Relaxed surfaces of BSi3Mn4Co8 (Pm-3m)

Miller indices refer to the conventional cell with roughly a = 5.5 Å. A slab's termination, or an adsorbate's site, needn't be the most stable one. Unless it was free, the lattice is the bulk crystal's, which may come from another functional.

A (110) slab (3 B, 24 Co, 12 Mn and 9 Si atoms, net moment 62.9 μB), relaxed in r2SCAN with the first 16 atoms held:
48
Lattice="5.5202 0 0 0 7.8067 0 0 0 24.0774" pbc="T T F"
Co 1.352 3.903 11.043
Co 4.168 3.903 11.043
Co 1.352 0 11.122
Co 4.168 0 11.122
Mn 0 1.952 11.082
Si 2.76 1.952 11.082
Mn 0 5.855 11.082
Si 2.76 5.855 11.082
B 0 0 13.034
Mn 2.76 0 13.034
Co 1.352 1.913 13.034
Co 4.168 1.913 13.034
Si 0 3.903 13.034
Mn 2.76 3.903 13.034
Co 1.352 5.894 13.034
Co 4.168 5.894 13.034
Mn 0 1.944 7.062
Mn 0 5.862 7.062
Co 1.47 0 7.156
Co 4.05 0 7.156
Si 2.76 1.997 7.248
Si 2.76 5.809 7.248
Co 1.394 3.903 7.259
Co 4.127 3.903 7.259
Si 0 0 9.077
Co 1.336 1.991 9.132
Co 4.185 1.991 9.132
B 0 3.903 9.063
Mn 2.76 3.903 9.147
Co 1.336 5.815 9.132
Co 4.185 5.815 9.132
Mn 2.76 0 9.155
Co 1.376 0 14.955
Co 4.145 0 14.955
Mn 0 1.946 14.981
Si 2.76 1.95 15.049
Co 1.379 3.903 15.017
Co 4.141 3.903 15.017
Mn 0 5.86 14.981
Si 2.76 5.857 15.049
B 0 3.903 16.551
Si 0 0 16.85
Mn 2.76 0 17.045
Co 1.24 2.036 16.971
Co 4.28 2.036 16.971
Co 1.24 5.771 16.971
Co 4.28 5.771 16.971
Mn 2.76 3.903 17.066

A (100) slab (2 B, 16 Co, 8 Mn and 6 Si atoms, net moment 46 μB), relaxed in r2SCAN with the first 16 atoms held:
32
Lattice="5.5202 0 0 0 5.5202 0 0 0 23.9679" pbc="T T F"
Mn 0 0 9.9
Si 2.76 0 9.9
Si 0 2.76 9.9
Mn 2.76 2.76 9.9
Co 1.352 1.352 11.308
Co 4.168 1.352 11.308
Co 1.352 4.168 11.308
Co 4.168 4.168 11.308
B 0 0 12.66
Mn 2.76 0 12.66
Mn 0 2.76 12.66
Si 2.76 2.76 12.66
Co 1.352 1.352 14.013
Co 4.168 1.352 14.013
Co 1.352 4.168 14.013
Co 4.168 4.168 14.013
Mn 2.76 0 6.92
Mn 0 2.76 6.92
Si 2.76 2.76 7.217
B 0 0 7.716
Co 1.351 1.351 8.433
Co 4.169 1.351 8.433
Co 1.351 4.169 8.433
Co 4.169 4.169 8.433
Si 2.76 0 15.413
Si 0 2.76 15.413
Mn 2.76 2.76 15.401
Mn 0 0 15.45
Co 1.388 1.388 16.967
Co 4.132 1.388 16.967
Co 1.388 4.132 16.967
Co 4.132 4.132 16.967

A (210) slab (5 B, 40 Co, 20 Mn and 15 Si atoms, net moment 108.2 μB), relaxed in r2SCAN with the first 32 atoms held:
80
Lattice="5.5202 0 0 0 12.3434 0 0 0 26.0186" pbc="T T F"
Co 1.352 1.864 10.818
Co 4.168 1.864 10.818
Co 1.352 8.06 10.868
Co 4.168 8.06 10.868
Mn 0 3.703 11.473
Si 2.76 3.703 11.473
B 0 9.875 11.473
Mn 2.76 9.875 11.473
Co 1.352 5.542 12.127
Co 4.168 5.542 12.127
Co 1.352 11.689 12.077
Co 4.168 11.689 12.077
Si 0 1.234 12.707
Mn 2.76 1.234 12.707
Mn 0 7.406 12.707
Si 2.76 7.406 12.707
Co 1.352 3.123 13.336
Co 4.168 3.123 13.336
Co 1.352 9.27 13.287
Co 4.168 9.27 13.287
B 0 4.937 13.941
Mn 2.76 4.937 13.941
Mn 0 11.109 13.941
Si 2.76 11.109 13.941
Co 1.352 6.752 14.546
Co 4.168 6.752 14.546
Co 1.352 0.605 14.596
Co 4.168 0.605 14.596
Mn 0 2.469 15.176
Si 2.76 2.469 15.176
Si 0 8.64 15.176
Mn 2.76 8.64 15.176
Co 1.458 9.052 7.155
Co 4.062 9.052 7.155
Co 1.205 2.835 7.293
Co 4.316 2.835 7.293
Mn 0 5.032 7.584
Mn 2.76 11.222 7.658
Si 2.76 4.861 7.789
Si 0 11.075 7.791
Co 1.217 0.745 8.339
Co 4.303 0.745 8.339
Co 1.503 6.876 8.26
Co 4.018 6.876 8.26
Mn 2.76 2.466 9.021
Mn 0 8.646 9.009
Si 2.76 8.682 9.082
B 0 2.479 9.153
Co 1.323 4.293 9.573
Co 4.197 4.293 9.573
Co 1.375 10.503 9.634
Co 4.145 10.503 9.634
Si 2.76 0.028 10.186
Si 0 6.195 10.176
Mn 2.76 6.162 10.228
Mn 0 12.336 10.237
Co 1.379 4.32 15.783
Co 4.141 4.32 15.783
Co 1.322 10.514 15.837
Co 4.198 10.514 15.837
Mn 0 6.144 16.356
Si 2.76 6.139 16.443
B 0 12.242 16.444
Mn 2.76 12.338 16.383
Co 1.337 1.82 17.02
Co 4.184 1.82 17.02
Co 1.383 8.003 17.05
Co 4.137 8.003 17.05
Si 0 3.716 17.602
Si 2.76 9.917 17.616
Mn 2.76 3.658 17.817
Mn 0 9.761 17.949
Co 1.355 11.753 18.163
Co 4.165 11.753 18.163
Co 1.284 5.634 18.285
Co 4.236 5.634 18.285
B 0 7.215 18.282
Si 2.76 1.11 18.716
Mn 0 1.305 18.985
Mn 2.76 7.519 18.989

A (111) slab (4 B, 32 Co, 16 Mn and 12 Si atoms, net moment 87.2 μB), relaxed in r2SCAN with the first 20 atoms held:
64
Lattice="7.8067 0 0 3.9033 6.7608 0 0 0 26.9644" pbc="T T F"
Co 0 0 11.825
Co 5.894 3.403 11.889
Co 9.719 3.403 11.889
Co 7.807 6.716 11.889
Si 1.952 1.127 12.669
Si 5.855 1.127 12.669
Si 3.903 4.507 12.669
B 7.807 4.507 12.669
Co 3.903 2.254 13.514
Co 7.807 2.299 13.45
Co 5.894 5.611 13.45
Co 9.719 5.611 13.45
Mn 0 0 14.263
Mn 3.903 0 14.263
Mn 1.952 3.38 14.263
Mn 5.855 3.38 14.263
Co 7.807 4.507 15.012
Co 1.991 1.149 15.076
Co 5.816 1.149 15.076
Co 3.903 4.462 15.076
Mn 2.18 1.259 7.587
Mn 5.626 1.259 7.587
Mn 3.903 4.243 7.587
Mn 7.807 4.507 7.769
Co 0 0 7.96
Co 7.807 2.184 8.67
Co 5.795 5.669 8.67
Co 9.818 5.669 8.67
Co 3.903 2.254 8.85
Si 5.864 3.385 9.436
Si 9.75 3.385 9.436
Si 7.807 6.751 9.436
B 0 0 9.881
Co 1.918 1.108 10.214
Co 5.888 1.108 10.214
Co 3.903 4.546 10.214
Co 7.807 4.507 10.268
Mn 7.807 2.268 11.046
Mn 5.867 5.627 11.046
Mn 9.746 5.627 11.046
Mn 3.903 2.254 11.135
B 3.903 2.254 15.702
Si 7.807 2.262 15.874
Si 5.862 5.63 15.874
Si 9.751 5.63 15.874
Co 3.903 0.013 16.643
Co 1.963 3.374 16.643
Co 5.844 3.374 16.643
Co 0 0 16.688
Mn 1.996 1.153 17.443
Mn 5.81 1.153 17.443
Mn 3.903 4.456 17.443
Mn 7.807 4.507 17.63
Co 7.807 2.152 18.385
Co 5.767 5.685 18.385
Co 9.846 5.685 18.385
Co 3.903 2.254 18.506
B 0 0 18.827
Si 5.872 3.39 19.004
Si 9.741 3.39 19.004
Si 7.807 6.741 19.004
Co 1.725 0.996 19.76
Co 6.082 0.996 19.76
Co 3.903 4.769 19.76
